Relaxed structures from a DFT study of these cases:
- HfCl4 adsorbed on a full inhibitor layer of ethanol (bound by EtOH → C2H5O* + H*; 5.1 per nm²) on bare C54-TiSi2(001)
- the reaction HfCl4 → HfCl3* + Cl* at a full inhibitor layer of ethanol (bound by EtOH → C2H5O* + H*; 5.1 per nm²) on bare C54-TiSi2(001)
- the reaction [C2H5O]* + HfCl4 → Cl* + [C2H5O]HfCl3 at a full inhibitor layer of ethanol (bound by EtOH → C2H5O* + H*; 5.1 per nm²) on bare C54-TiSi2(001)
- HfCl4 adsorbed on a full inhibitor layer of ethanol (bound by EtOH → C2H5O* + H*; 5.1 per nm²), less one molecule per cell, on bare C54-TiSi2(001)
- the reaction HfCl4 → HfCl3* + Cl* at a full inhibitor layer of ethanol (bound by EtOH → C2H5O* + H*; 5.1 per nm²), less one molecule per cell, on bare C54-TiSi2(001)

They can include metastable forms and reference structures, such as a clean host or a free molecule. Learned potentials proposed many of the starting structures, and made any amorphous part.

A slab (C16Cl4H48HfO8Si64Ti32), relaxed in r2SCAN+rVV10 with the first 48 atoms held:
173
Lattice="12.5473 0 0 -1.763 12.492 0 0 0 30" pbc="T T F"
Si 4.962 0.254 6
Ti 2.242 0.781 6
Si 12.07 1.307 6
Si 9.447 1.816 6
Ti 6.727 2.342 6
Si 4.008 2.869 6
Si 1.384 3.377 6
Ti 11.212 3.904 6
Si 8.493 4.43 6
Si 5.869 4.939 6
Ti 3.15 5.465 6
Si 0.43 5.992 6
Si 10.354 6.5 6
Ti 7.634 7.027 6
Si 4.915 7.553 6
Si 2.292 8.062 6
Ti -0.428 8.588 6
Si 9.4 9.115 6
Si 6.776 9.623 6
Ti 4.057 10.15 6
Si 1.338 10.676 6
Si -1.286 11.184 6
Ti 8.542 11.711 6
Si 5.822 12.238 6
Ti 0 0 8.127
Si 9.828 0.527 8.127
Si 7.204 1.035 8.127
Ti 4.485 1.562 8.127
Si 1.765 2.088 8.127
Si 11.689 2.596 8.127
Ti 8.97 3.123 8.127
Si 6.25 3.65 8.127
Si 3.627 4.158 8.127
Ti 0.907 4.684 8.127
Si 10.735 5.211 8.127
Si 8.112 5.719 8.127
Ti 5.392 6.246 8.127
Si 2.673 6.773 8.127
Si 0.049 7.281 8.127
Ti 9.877 7.808 8.127
Si 7.158 8.334 8.127
Si 4.534 8.842 8.127
Ti 1.815 9.369 8.127
Si -0.905 9.896 8.127
Si 9.019 10.404 8.127
Ti 6.299 10.931 8.127
Si 3.58 11.457 8.127
Si 0.956 11.965 8.127
Si 9.916 4.168 10.228
Si 0.906 8.317 10.249
Ti 8.105 9.37 10.218
Si 9.865 11.416 10.234
Ti 4.525 12.468 10.213
Si 3.601 0.506 10.288
Si 0.917 1.057 10.296
Ti 10.762 1.571 10.333
Si 8.024 2.049 10.29
Si 5.397 2.55 10.302
Ti 2.682 3.135 10.281
Si -0.019 3.654 10.295
Si 4.438 5.189 10.295
Si 1.833 5.727 10.269
Ti 11.648 6.274 10.317
Si 8.935 6.778 10.256
Si 6.301 7.306 10.258
Ti 3.617 7.776 10.346
Si 10.81 8.876 10.289
Si 5.388 9.89 10.284
Si 2.741 10.399 10.263
Ti 0.028 10.96 10.337
Si 7.222 11.977 10.26
Ti 7.187 4.626 10.434
H 6.534 4.051 12.099
Si 11.381 0.105 12.272
Si 2.928 1.697 12.3
Si -0.402 4.885 12.33
Si 6.699 6.259 12.35
Si 8.621 8.035 12.291
Si 3.1 9.216 12.313
Si 0.429 9.455 12.295
Si 7.651 10.737 12.271
Si 5.071 11.193 12.325
Si 6.084 1.257 12.364
Si 10.33 3.014 12.399
Si 2.177 4.458 12.42
Ti 9.395 5.495 12.531
Si 11.184 7.599 12.523
Ti 8.678 0.702 12.594
Si 7.933 3.158 12.586
Ti 4.785 3.834 12.623
Si 4.117 6.437 12.552
Ti 1.366 7.017 12.619
Ti 5.887 8.675 12.603
Ti 10.269 10.101 12.643
Ti 2.39 11.689 12.606
Si -0.434 12.26 12.57
Ti 0.404 2.337 12.725
H 3.823 2.297 13.409
H 5.211 0.657 13.478
H 1.77 3.536 13.652
H 10.67 2.63 13.879
H 3.95 6.785 13.998
H 11.328 7.269 13.981
H -0.368 11.88 14.014
O 9.241 5.808 14.272
O 4.789 4.174 14.374
O 1.359 7.01 14.412
O 5.73 8.789 14.396
O 10.29 10.033 14.435
O 2.178 11.471 14.394
O 9.311 0.717 14.607
O 0.141 1.928 14.721
Cl 7.644 3.359 14.69
H 2.2 1.708 14.823
H 8.581 7.559 15.007
H 7.103 11.213 14.979
H 4.852 12.265 14.976
H 0.586 10.553 15.265
C 9.044 6.632 15.38
H 4.064 8.263 15.439
H 2.114 9.684 15.359
H 4.438 9.99 15.41
C 1.664 10.682 15.43
C 1.34 1.67 15.496
C 4.884 8.991 15.499
C 6.967 12.179 15.478
Hf 10.652 1.937 15.725
C 4.478 4.621 15.662
H 3.39 4.755 15.716
H 0.981 5.464 15.67
C 0.959 6.557 15.677
H 4.933 5.612 15.801
H -0.092 6.838 15.826
H 10.031 6.889 15.784
H 11.29 8.886 15.783
C 10.662 9.788 15.766
C 5.52 12.442 15.82
H 1.275 0.649 15.873
Cl 11.201 4.23 16.06
H 7.177 5.82 16.09
H -1.274 10.633 16.106
H 7.148 0.97 16.174
H 1.657 3.662 16.264
H 8.825 8.824 16.401
H 7.552 12.159 16.399
H 4.64 2.64 16.489
C 8.183 6.016 16.463
C 1.554 2.641 16.632
H 5.235 11.765 16.628
C 4.955 3.657 16.731
H 2.86 6.821 16.677
C 9.477 9.638 16.698
H 8.898 10.556 16.721
H 6.04 3.663 16.823
H 8.613 5.084 16.827
C 1.813 7.1 16.804
C 5.622 8.844 16.811
C 1.918 11.305 16.786
H 1.474 12.301 16.839
H 6.027 7.837 16.914
H 1.749 8.187 16.867
H 6.448 9.555 16.878
H 2.988 11.398 16.979
H 2.475 2.365 17.15
Cl 11.721 0.372 17.169
H 8.117 6.717 17.298
H 0.743 2.62 17.356
Cl 9.062 2.244 17.503
H 4.939 9.029 17.644
H 1.475 10.693 17.574
H 4.522 3.936 17.695
H 1.46 6.683 17.75
H 9.838 9.447 17.711

A slab (C14ClH43O7Si64Ti32), relaxed in r2SCAN+rVV10 with the first 48 atoms held:
161
Lattice="12.5473 0 0 -1.763 12.492 0 0 0 30" pbc="T T F"
Si 4.962 0.254 6
Ti 2.242 0.781 6
Si 12.07 1.307 6
Si 9.447 1.816 6
Ti 6.727 2.342 6
Si 4.008 2.869 6
Si 1.384 3.377 6
Ti 11.212 3.904 6
Si 8.493 4.43 6
Si 5.869 4.939 6
Ti 3.15 5.465 6
Si 0.43 5.992 6
Si 10.354 6.5 6
Ti 7.634 7.027 6
Si 4.915 7.553 6
Si 2.292 8.062 6
Ti -0.428 8.588 6
Si 9.4 9.115 6
Si 6.776 9.623 6
Ti 4.057 10.15 6
Si 1.338 10.676 6
Si -1.286 11.184 6
Ti 8.542 11.711 6
Si 5.822 12.238 6
Ti 0 0 8.127
Si 9.828 0.527 8.127
Si 7.204 1.035 8.127
Ti 4.485 1.562 8.127
Si 1.765 2.088 8.127
Si 11.689 2.596 8.127
Ti 8.97 3.123 8.127
Si 6.25 3.65 8.127
Si 3.627 4.158 8.127
Ti 0.907 4.684 8.127
Si 10.735 5.211 8.127
Si 8.112 5.719 8.127
Ti 5.392 6.246 8.127
Si 2.673 6.773 8.127
Si 0.049 7.281 8.127
Ti 9.877 7.808 8.127
Si 7.158 8.334 8.127
Si 4.534 8.842 8.127
Ti 1.815 9.369 8.127
Si -0.905 9.896 8.127
Si 9.019 10.404 8.127
Ti 6.299 10.931 8.127
Si 3.58 11.457 8.127
Si 0.956 11.965 8.127
Si 8.025 2.034 10.241
Si 0.914 8.313 10.24
Ti 8.109 9.364 10.247
Ti 4.526 12.471 10.224
Si 3.598 0.5 10.285
Si 0.921 1.045 10.279
Ti 10.748 1.59 10.349
Si 5.358 2.566 10.295
Ti 2.684 3.148 10.318
Si -0.043 3.661 10.261
Si 9.904 4.169 10.28
Si 4.432 5.206 10.278
Si 1.847 5.723 10.278
Ti 11.658 6.265 10.341
Si 8.945 6.759 10.256
Si 6.312 7.301 10.266
Ti 3.625 7.768 10.337
Si 10.802 8.86 10.282
Si 5.401 9.873 10.266
Si 2.741 10.392 10.27
Ti 0.025 10.958 10.342
Si 9.851 11.455 10.252
Si 7.215 11.975 10.26
Ti 7.177 4.646 10.357
H 6.547 3.886 11.932
Si 11.343 0.153 12.314
Si 3 1.691 12.317
Si 8.085 3.2 12.313
Si -0.32 4.835 12.329
Si 6.676 6.203 12.349
Si 8.635 7.975 12.306
Si 3.081 9.186 12.315
Si 0.401 9.438 12.281
Si 7.617 10.764 12.284
Si 5.021 11.123 12.296
Si 6.009 1.275 12.35
Si 2.269 4.528 12.509
Ti 8.563 0.703 12.582
Ti 0.481 2.311 12.608
Si 10.477 2.968 12.623
Ti 4.891 3.834 12.643
Ti 9.373 5.451 12.604
Si 4.085 6.412 12.55
Ti 1.359 7.029 12.593
Si 11.166 7.594 12.561
Ti 5.892 8.659 12.597
Ti 10.266 10.111 12.588
Ti 2.379 11.671 12.612
Si -0.432 12.276 12.578
H 3.851 2.331 13.443
H 5.24 0.598 13.5
H 2.362 4.067 13.953
H 3.962 6.795 14.001
H 11.272 7.289 14.028
H -0.35 11.906 14.026
H 10.497 2.598 14.076
O 0.516 2.135 14.397
O 5.176 3.934 14.433
O 9.407 5.45 14.383
O 1.282 6.89 14.383
O 5.837 8.705 14.385
O 10.277 10.074 14.372
O 2.136 11.374 14.38
Cl 8.546 0.581 14.871
H 1.954 9.523 15.21
H 12.106 0.661 15.433
H 0.716 5.214 15.394
H 4.716 1.43 15.478
H 5.612 6.342 15.533
C 1.758 10.577 15.464
C 0.282 1.472 15.608
C 0.933 6.275 15.588
H 8.207 8.985 15.59
H 0.671 10.676 15.606
C 4.74 3.58 15.721
H 3.642 3.651 15.747
H 4.31 8.479 15.708
C 5.409 8.475 15.696
C 10.177 9.821 15.739
H 8.715 3.281 15.811
C 9.454 5.306 15.77
H 1.223 1.013 15.94
H 7.458 4.523 15.896
H 6.272 2.085 16.005
H 0.006 6.737 15.956
H 10.687 8.871 15.956
H 8.227 10.714 15.95
C 5.191 2.186 16.107
H 10.479 5.034 16.055
C 8.463 4.257 16.232
H 2.969 5.977 16.222
H 9.235 6.283 16.224
C 5.933 7.145 16.201
H 7.024 7.147 16.232
C 8.721 9.763 16.157
H 11.358 2.868 16.323
H 5.756 9.303 16.327
H 10.71 10.616 16.279
H 5.136 4.317 16.431
C 2.047 6.415 16.607
H 3.581 10.935 16.551
C -0.246 2.432 16.655
C 2.504 10.976 16.721
H 0.471 3.236 16.835
H 2.233 7.467 16.832
H 2.244 11.993 17.018
H 4.917 1.985 17.146
H 5.556 6.943 17.206
H 8.635 9.541 17.224
H 8.465 4.181 17.322
H 1.777 5.905 17.535
H 2.251 10.3 17.542
H 12.124 1.905 17.596

A molecule (C2Cl3H5HfO), relaxed in r2SCAN+rVV10:
12
C2Cl3H5HfO
C -1.668 -0.782 -0.289
C -0.21 -1.15 -0.439
O 0.62 -0.076 -0.039
H -2.297 -1.62 -0.594
H -1.914 0.078 -0.912
H -1.898 -0.538 0.749
H 0.045 -2.016 0.177
H 0.032 -1.39 -1.478
Hf 1.552 1.427 0.537
Cl 2.318 2.58 -1.331
Cl 0.088 2.755 1.76
Cl 3.334 0.732 1.859

A slab (C14Cl4H42HfO7Si64Ti32), relaxed in r2SCAN+rVV10 with the first 48 atoms held:
164
Lattice="12.5473 0 0 -1.763 12.492 0 0 0 30" pbc="T T F"
Si 4.962 0.254 6
Ti 2.242 0.781 6
Si 12.07 1.307 6
Si 9.447 1.816 6
Ti 6.727 2.342 6
Si 4.008 2.869 6
Si 1.384 3.377 6
Ti 11.212 3.904 6
Si 8.493 4.43 6
Si 5.869 4.939 6
Ti 3.15 5.465 6
Si 0.43 5.992 6
Si 10.354 6.5 6
Ti 7.634 7.027 6
Si 4.915 7.553 6
Si 2.292 8.062 6
Ti -0.428 8.588 6
Si 9.4 9.115 6
Si 6.776 9.623 6
Ti 4.057 10.15 6
Si 1.338 10.676 6
Si -1.286 11.184 6
Ti 8.542 11.711 6
Si 5.822 12.238 6
Ti 0 0 8.127
Si 9.828 0.527 8.127
Si 7.204 1.035 8.127
Ti 4.485 1.562 8.127
Si 1.765 2.088 8.127
Si 11.689 2.596 8.127
Ti 8.97 3.123 8.127
Si 6.25 3.65 8.127
Si 3.627 4.158 8.127
Ti 0.907 4.684 8.127
Si 10.735 5.211 8.127
Si 8.112 5.719 8.127
Ti 5.392 6.246 8.127
Si 2.673 6.773 8.127
Si 0.049 7.281 8.127
Ti 9.877 7.808 8.127
Si 7.158 8.334 8.127
Si 4.534 8.842 8.127
Ti 1.815 9.369 8.127
Si -0.905 9.896 8.127
Si 9.019 10.404 8.127
Ti 6.299 10.931 8.127
Si 3.58 11.457 8.127
Si 0.956 11.965 8.127
Si -0.048 3.697 10.242
Ti 4.527 12.486 10.244
Si 3.603 0.51 10.317
Si 0.94 1.033 10.266
Ti 10.773 1.558 10.289
Si 8.042 2.051 10.289
Si 5.389 2.602 10.319
Ti 2.676 3.127 10.279
Si 9.907 4.165 10.264
Si 4.477 5.176 10.282
Si 1.829 5.716 10.279
Ti 11.644 6.294 10.291
Si 8.94 6.746 10.264
Si 6.294 7.282 10.265
Ti 3.607 7.801 10.288
Si 0.912 8.306 10.258
Si 10.808 8.871 10.28
Ti 8.105 9.353 10.255
Si 5.405 9.882 10.289
Si 2.73 10.428 10.267
Si 9.846 11.434 10.254
Si 7.233 11.968 10.259
Ti 7.199 4.633 10.372
Ti 0.025 10.959 10.372
Si 11.359 0.17 12.298
Si 6.039 1.348 12.344
Si 2.924 1.718 12.349
Si -0.408 4.928 12.27
Si 6.734 6.146 12.325
Si 4.144 6.392 12.333
Si 8.644 7.974 12.317
Si 3.08 9.221 12.319
Si 0.435 9.424 12.319
Si 7.601 10.745 12.304
Si 5.035 11.131 12.326
Ti 0.36 2.367 12.389
Si 10.305 2.912 12.404
Si 2.123 4.376 12.422
Si 11.201 7.598 12.545
Ti 8.62 0.727 12.623
Si 7.746 3.252 12.576
Ti 4.829 3.9 12.634
Ti 9.427 5.445 12.583
Ti 1.447 6.991 12.626
Ti 5.842 8.599 12.607
Ti 10.267 10.106 12.597
Ti 2.395 11.706 12.661
Si -0.457 12.324 12.651
H 5.237 0.702 13.498
H 3.756 2.368 13.471
H 11.35 2.483 13.593
H 1.593 3.296 13.601
H 7.566 3.558 14.031
H 11.277 7.241 13.999
H -0.373 11.974 14.106
O 8.722 0.86 14.42
O 5.077 4.104 14.409
O 9.331 5.435 14.374
O 1.362 6.961 14.427
O 5.752 8.718 14.408
O 10.298 10.136 14.386
O 2.139 11.552 14.438
H -0.686 5.42 15.291
H 3.195 9.05 15.267
H 7.67 7.262 15.408
H 2.743 1.246 15.499
H 6.633 2.086 15.541
H 9.093 2.523 15.544
H 3.06 5.396 15.545
H 5.524 5.76 15.506
H 5.306 10.351 15.544
H 8.379 11.533 15.548
C 5.102 4.752 15.644
C 5.318 9.253 15.625
C 8.697 1.504 15.661
C 8.886 5.502 15.694
C 0.79 6.945 15.702
H 8.037 4.812 15.812
H 0.054 7.759 15.764
C 10.19 10.392 15.751
C 1.85 11.785 15.782
H 4.472 1.275 15.87
H 0.847 4.797 15.925
H 9.333 7.593 15.911
H 8.125 9.815 15.867
Cl -0.082 1.669 15.992
C 0.123 5.612 15.999
H 3.953 7.633 16.003
C 3.945 8.725 15.992
H 10.832 11.25 15.996
H 0.895 11.292 16.02
C 3.527 0.776 16.094
C 8.485 6.92 16.051
C 8.747 10.676 16.117
C 7.288 1.534 16.218
C 3.703 4.832 16.223
H 6.9 0.519 16.325
H 9.366 0.968 16.349
H 3.287 3.829 16.342
H 5.77 4.201 16.319
H 10.573 9.525 16.307
H 9.688 5.149 16.355
H 1.576 7.151 16.44
H 6.046 8.986 16.403
H 2.626 11.308 16.395
H -0.293 5.624 17.012
H 3.652 9.081 16.983
H 8.159 6.975 17.093
H 3.3 0.926 17.154
H 7.274 2.019 17.198
H 3.711 5.325 17.198
H 8.651 10.884 17.186
Hf 12.249 2.097 18.231
Cl 10.287 3.25 18.621
Cl 1.511 3.31 18.981
Cl 12.186 0.071 19.327

A slab (C14Cl4H42HfO7Si64Ti32), relaxed in r2SCAN+rVV10 with the first 48 atoms held:
164
Lattice="12.5473 0 0 -1.763 12.492 0 0 0 30" pbc="T T F"
Si 4.962 0.254 6
Ti 2.242 0.781 6
Si 12.07 1.307 6
Si 9.447 1.816 6
Ti 6.727 2.342 6
Si 4.008 2.869 6
Si 1.384 3.377 6
Ti 11.212 3.904 6
Si 8.493 4.43 6
Si 5.869 4.939 6
Ti 3.15 5.465 6
Si 0.43 5.992 6
Si 10.354 6.5 6
Ti 7.634 7.027 6
Si 4.915 7.553 6
Si 2.292 8.062 6
Ti -0.428 8.588 6
Si 9.4 9.115 6
Si 6.776 9.623 6
Ti 4.057 10.15 6
Si 1.338 10.676 6
Si -1.286 11.184 6
Ti 8.542 11.711 6
Si 5.822 12.238 6
Ti 0 0 8.127
Si 9.828 0.527 8.127
Si 7.204 1.035 8.127
Ti 4.485 1.562 8.127
Si 1.765 2.088 8.127
Si 11.689 2.596 8.127
Ti 8.97 3.123 8.127
Si 6.25 3.65 8.127
Si 3.627 4.158 8.127
Ti 0.907 4.684 8.127
Si 10.735 5.211 8.127
Si 8.112 5.719 8.127
Ti 5.392 6.246 8.127
Si 2.673 6.773 8.127
Si 0.049 7.281 8.127
Ti 9.877 7.808 8.127
Si 7.158 8.334 8.127
Si 4.534 8.842 8.127
Ti 1.815 9.369 8.127
Si -0.905 9.896 8.127
Si 9.019 10.404 8.127
Ti 6.299 10.931 8.127
Si 3.58 11.457 8.127
Si 0.956 11.965 8.127
Si -0.05 3.695 10.239
Si 3.605 0.511 10.307
Si 0.933 1.034 10.262
Ti 10.77 1.558 10.292
Si 8.033 2.054 10.29
Si 5.386 2.611 10.331
Ti 2.676 3.125 10.275
Si 9.906 4.16 10.266
Si 4.481 5.167 10.275
Si 1.827 5.713 10.279
Ti 11.645 6.29 10.294
Si 8.938 6.745 10.261
Si 6.29 7.282 10.271
Ti 3.608 7.796 10.289
Si 0.91 8.303 10.253
Si 10.81 8.872 10.279
Ti 8.109 9.348 10.253
Si 5.408 9.877 10.279
Si 2.729 10.423 10.274
Si 9.843 11.435 10.253
Si 7.23 11.965 10.261
Ti 4.525 12.488 10.253
Ti 7.201 4.628 10.379
Ti 0.027 10.956 10.363
Si 11.346 0.166 12.305
Si 2.915 1.704 12.331
Si -0.409 4.918 12.27
Si 6.731 6.141 12.329
Si 4.143 6.38 12.326
Si 8.645 7.969 12.32
Si 3.089 9.211 12.324
Si 0.445 9.429 12.306
Si 7.6 10.733 12.301
Si 5.028 11.108 12.318
Si 6.027 1.35 12.362
Ti 0.356 2.357 12.39
Si 10.303 2.905 12.416
Si 2.117 4.372 12.421
Si 11.205 7.602 12.543
Ti 8.608 0.712 12.622
Si 7.734 3.242 12.608
Ti 9.436 5.44 12.571
Ti 1.434 6.986 12.614
Ti 5.841 8.591 12.619
Ti 10.265 10.101 12.593
Ti 2.382 11.681 12.638
Si -0.463 12.313 12.626
Ti 4.805 3.884 12.668
H 3.769 2.358 13.437
H 5.264 0.693 13.531
H 11.351 2.471 13.61
H 1.58 3.281 13.592
H 11.294 7.23 13.998
H 7.568 3.53 14.074
H -0.344 11.94 14.072
O 8.625 0.759 14.416
O 9.418 5.398 14.357
O 1.36 6.967 14.414
O 5.767 8.621 14.416
O 10.298 10.071 14.381
O 2.188 11.433 14.437
O 5.034 3.981 14.461
H 0.688 10.199 15.098
H 3.53 7.388 15.293
C 1.663 10.596 15.428
H 4.408 1.498 15.464
H 0.456 4.668 15.487
H 2.332 9.731 15.549
H 7.936 9.717 15.516
H 4.957 6.393 15.574
H 6.406 0.03 15.686
C 9.246 5.194 15.72
H 7.163 5.717 15.695
C 0.898 6.768 15.714
C 5.316 8.508 15.734
C 10.068 9.88 15.742
C 8.344 0.972 15.763
C 5.123 3.523 15.779
H -0.158 7.072 15.76
H 8.512 11.355 15.837
Cl 0.059 1.245 15.929
H 7.972 1.998 15.89
H 3.143 2.661 15.884
H 9.083 4.122 15.899
C 4.43 7.291 15.902
H 6.164 3.218 15.964
H 10.232 8.819 15.982
H 4.768 9.424 15.995
C 4.18 2.373 16.076
H 2.094 5.007 16.069
C 1.048 5.317 16.137
H 8.243 7.072 16.053
C 8.655 10.303 16.093
H 10.174 5.476 16.24
C 8.071 6.007 16.229
H 5.961 11.445 16.167
H 9.281 0.897 16.336
H 10.804 10.467 16.309
C 5.566 12.457 16.268
H 1.46 7.425 16.392
H 6.186 8.446 16.4
H 4.91 4.364 16.452
H 0.84 12.198 16.6
C 1.502 11.34 16.739
H 4.138 7.17 16.949
H 4.269 2.087 17.126
H 2.466 11.707 17.097
H 0.711 5.191 17.17
H 8.458 10.166 17.159
H 7.097 0.15 17.32
H 7.921 5.844 17.299
H 1.073 10.683 17.499
Hf -0.222 1.66 18.164
Cl 10.59 3.15 18.468
Cl 1.721 2.532 19.044
Cl 10.061 12.159 19.206

A slab (C14H42O7Si64Ti32), relaxed in r2SCAN+rVV10 with the first 48 atoms held:
159
Lattice="12.5473 0 0 -1.763 12.492 0 0 0 25" pbc="T T F"
Si 4.962 0.254 6
Ti 2.242 0.781 6
Si 12.07 1.307 6
Si 9.447 1.816 6
Ti 6.727 2.342 6
Si 4.008 2.869 6
Si 1.384 3.377 6
Ti 11.212 3.904 6
Si 8.493 4.43 6
Si 5.869 4.939 6
Ti 3.15 5.465 6
Si 0.43 5.992 6
Si 10.354 6.5 6
Ti 7.634 7.027 6
Si 4.915 7.553 6
Si 2.292 8.062 6
Ti -0.428 8.588 6
Si 9.4 9.115 6
Si 6.776 9.623 6
Ti 4.057 10.15 6
Si 1.338 10.676 6
Si -1.286 11.184 6
Ti 8.542 11.711 6
Si 5.822 12.238 6
Ti 0 0 8.127
Si 9.828 0.527 8.127
Si 7.204 1.035 8.127
Ti 4.485 1.562 8.127
Si 1.765 2.088 8.127
Si 11.689 2.596 8.127
Ti 8.97 3.123 8.127
Si 6.25 3.65 8.127
Si 3.627 4.158 8.127
Ti 0.907 4.684 8.127
Si 10.735 5.211 8.127
Si 8.112 5.719 8.127
Ti 5.392 6.246 8.127
Si 2.673 6.773 8.127
Si 0.049 7.281 8.127
Ti 9.877 7.808 8.127
Si 7.158 8.334 8.127
Si 4.534 8.842 8.127
Ti 1.815 9.369 8.127
Si -0.905 9.896 8.127
Si 9.019 10.404 8.127
Ti 6.299 10.931 8.127
Si 3.58 11.457 8.127
Si 0.956 11.965 8.127
Si -0.047 3.698 10.241
Ti 4.527 12.488 10.24
Si 3.602 0.512 10.318
Si 0.94 1.034 10.264
Ti 10.772 1.56 10.293
Si 8.044 2.053 10.29
Si 5.387 2.604 10.317
Ti 2.677 3.126 10.282
Si 9.907 4.157 10.268
Si 4.484 5.171 10.28
Si 1.832 5.709 10.273
Ti 11.646 6.292 10.294
Si 8.942 6.743 10.266
Si 6.296 7.278 10.266
Ti 3.607 7.801 10.29
Si 0.913 8.305 10.257
Si 10.809 8.873 10.278
Ti 8.107 9.35 10.252
Si 5.408 9.88 10.285
Si 2.728 10.431 10.264
Si 9.844 11.433 10.257
Si 7.233 11.965 10.259
Ti 7.2 4.633 10.375
Ti 0.024 10.961 10.369
Si 11.349 0.171 12.305
Si 6.037 1.359 12.339
Si -0.404 4.923 12.275
Si 6.729 6.145 12.331
Si 4.145 6.388 12.322
Si 8.643 7.974 12.322
Si 3.084 9.228 12.311
Si 0.44 9.432 12.311
Si 7.597 10.735 12.303
Si 5.029 11.129 12.313
Si 2.92 1.715 12.357
Ti 0.362 2.365 12.387
Si 10.324 2.906 12.424
Si 2.116 4.378 12.427
Si 11.204 7.598 12.542
Ti 8.614 0.72 12.621
Si 7.753 3.25 12.584
Ti 4.826 3.897 12.635
Ti 9.436 5.44 12.582
Ti 1.454 7.004 12.602
Ti 5.841 8.601 12.602
Ti 10.261 10.104 12.599
Si -0.472 12.324 12.645
Ti 2.397 11.706 12.657
H 5.238 0.697 13.487
H 3.759 2.36 13.475
H 11.375 2.449 13.634
H 1.587 3.264 13.601
H 7.57 3.558 14.04
H 11.311 7.235 13.995
H -0.385 11.95 14.093
O 8.658 0.829 14.417
O 5.051 4.114 14.411
O 9.362 5.425 14.37
O 1.448 7.124 14.404
O 5.677 8.762 14.402
O 10.27 10.15 14.391
O 2.124 11.557 14.432
H 4.186 9.932 15.165
H 6.472 2.027 15.444
H 5.565 5.795 15.439
H 0.307 8.511 15.371
H 2.474 1.095 15.535
H 7.795 7.248 15.525
C 5.145 9.494 15.476
H 8.165 11.368 15.453
C 5.116 4.806 15.621
H 3.09 5.526 15.554
C 0.988 7.678 15.604
C 8.511 1.382 15.694
H 8.916 2.404 15.685
C 9.008 5.476 15.716
H 5.824 10.327 15.704
C 10.116 10.508 15.728
C 1.795 11.737 15.774
H 4.2 1.306 15.863
H 8.158 4.796 15.879
H -0.562 6.216 15.879
H 9.491 7.56 15.925
H 8.146 9.661 15.915
H 10.627 11.469 15.892
H 0.893 11.146 15.991
H 6.643 0.376 16.062
C 3.319 0.707 16.106
C 7.053 1.387 16.112
C 8.646 6.894 16.113
H 1.846 8.097 16.149
C 8.645 10.617 16.083
C 3.733 4.952 16.225
H 5.78 4.257 16.303
H 9.847 5.104 16.318
H 9.113 0.794 16.399
H 3.282 3.969 16.377
C 0.274 6.635 16.442
H 4.271 7.788 16.447
H 10.615 9.756 16.356
H 2.608 11.33 16.392
H 0.952 5.822 16.708
C 4.95 8.608 16.689
H 5.901 8.184 17.018
H 6.947 1.758 17.134
H 8.523 10.899 17.132
H 3.102 0.821 17.171
H 3.786 5.464 17.189
H 8.386 6.943 17.174
H -0.112 7.084 17.361
H 4.522 9.182 17.514
